Relaxed crystal structures

LiSr4 (I4/mmm), relaxed in r2SCAN:
{"group": "I4/mmm", "cell": {"a": 4.341, "c": 26.328}, "sites": [["Li", "2a", 0, 0, 0], ["Sr", "4e", 0, 0, 0.1931], ["Sr", "4e", 0, 0, 0.4212]]}

LiAg4 (I4/mmm), relaxed in r2SCAN:
{"group": "I4/mmm", "cell": {"a": 2.887, "c": 20.078}, "sites": [["Li", "2a", 0, 0, 0], ["Ag", "4e", 0, 0, 0.1986], ["Ag", "4e", 0, 0, 0.4049]]}

Li2Ag3 (I4/mmm), relaxed in r2SCAN:
{"group": "I4/mmm", "cell": {"a": 3.236, "c": 15.193}, "sites": [["Ag", "2a", 0, 0, 0], ["Ag", "4e", 0, 0, 0.1944], ["Li", "4e", 0, 0, 0.4]]}

Pd2Cu3 (I4/mmm), relaxed in r2SCAN:
{"group": "I4/mmm", "cell": {"a": 2.972, "c": 14.582}, "sites": [["Cu", "2a", 0, 0, 0], ["Cu", "4e", 0, 0, 0.2064], ["Pd", "4e", 0, 0, 0.3968]]}

LiPd2Cu2 (I4/mmm), relaxed in r2SCAN:
{"group": "I4/mmm", "cell": {"a": 2.979, "c": 14.4}, "sites": [["Li", "2a", 0, 0, 0], ["Cu", "4e", 0, 0, 0.206], ["Pd", "4e", 0, 0, 0.3979]]}

Rh2Zn3 (I4/mmm), relaxed in r2SCAN:
{"group": "I4/mmm", "cell": {"a": 3.012, "c": 14.746}, "sites": [["Zn", "2a", 0, 0, 0], ["Zn", "4e", 0, 0, 0.1991], ["Rh", "4e", 0, 0, 0.3973]]}

Pd3Cu2 (I4/mmm), relaxed in r2SCAN:
{"group": "I4/mmm", "cell": {"a": 2.751, "c": 17.965}, "sites": [["Pd", "2a", 0, 0, 0], ["Pd", "4e", 0, 0, 0.1942], ["Cu", "4e", 0, 0, 0.4028]]}

Pt2Cu3 (I4/mmm), relaxed in r2SCAN:
{"group": "I4/mmm", "cell": {"a": 2.772, "c": 16.979}, "sites": [["Cu", "2a", 0, 0, 0], ["Cu", "4e", 0, 0, 0.2054], ["Pt", "4e", 0, 0, 0.3965]]}

Pd2Cu3 (P4/m), relaxed in r2SCAN:
{"group": "P4/m", "cell": {"a": 6.577, "c": 2.975}, "sites": [["Pd", "4j", 0.195, 0.4055, 0], ["Cu", "1a", 0, 0, 0], ["Cu", "1d", 0.5, 0.5, 0.5], ["Cu", "4k", 0.0996, 0.7175, 0.5]]}

Pd2Cu3 (C2/m), relaxed in r2SCAN:
{"group": "C2/m", "cell": {"a": 8.232, "b": 3.746, "c": 5.932, "beta": 134.92}, "sites": [["Cu", "2a", 0, 0, 0], ["Pd", "4i", 0.2072, 0, 0.7993], ["Cu", "4i", 0.3971, 0, 0.5951]]}

LiPd2Cu2 (R-3m), relaxed in r2SCAN:
{"group": "R-3m", "cell": {"a": 4.15, "c": 25.767}, "sites": [["Cu", "3a", 0, 0, 0], ["Li", "6c", 0, 0, 0.1006], ["Pd", "6c", 0, 0, 0.2012], ["Cu", "6c", 0, 0, 0.3027], ["Pd", "6c", 0, 0, 0.3997], ["Cu", "3b", 0, 0, 0.5]]}

LiPd2Cu2 (Amm2), relaxed in r2SCAN:
{"group": "Amm2", "cell": {"a": 2.982, "b": 4.128, "c": 20.794}, "sites": [["Cu", "2a", 0, 0, 0], ["Pd", "2a", 0, 0, 0.1977], ["Pd", "2a", 0, 0, 0.4019], ["Pd", "2a", 0, 0, 0.5989], ["Pd", "2a", 0, 0, 0.8], ["Cu", "2b", 0.5, 0, 0.0948], ["Cu", "2b", 0.5, 0, 0.2996], ["Cu", "2b", 0.5, 0, 0.5006], ["Li", "2b", 0.5, 0, 0.7008], ["Li", "2b", 0.5, 0, 0.8989]]}
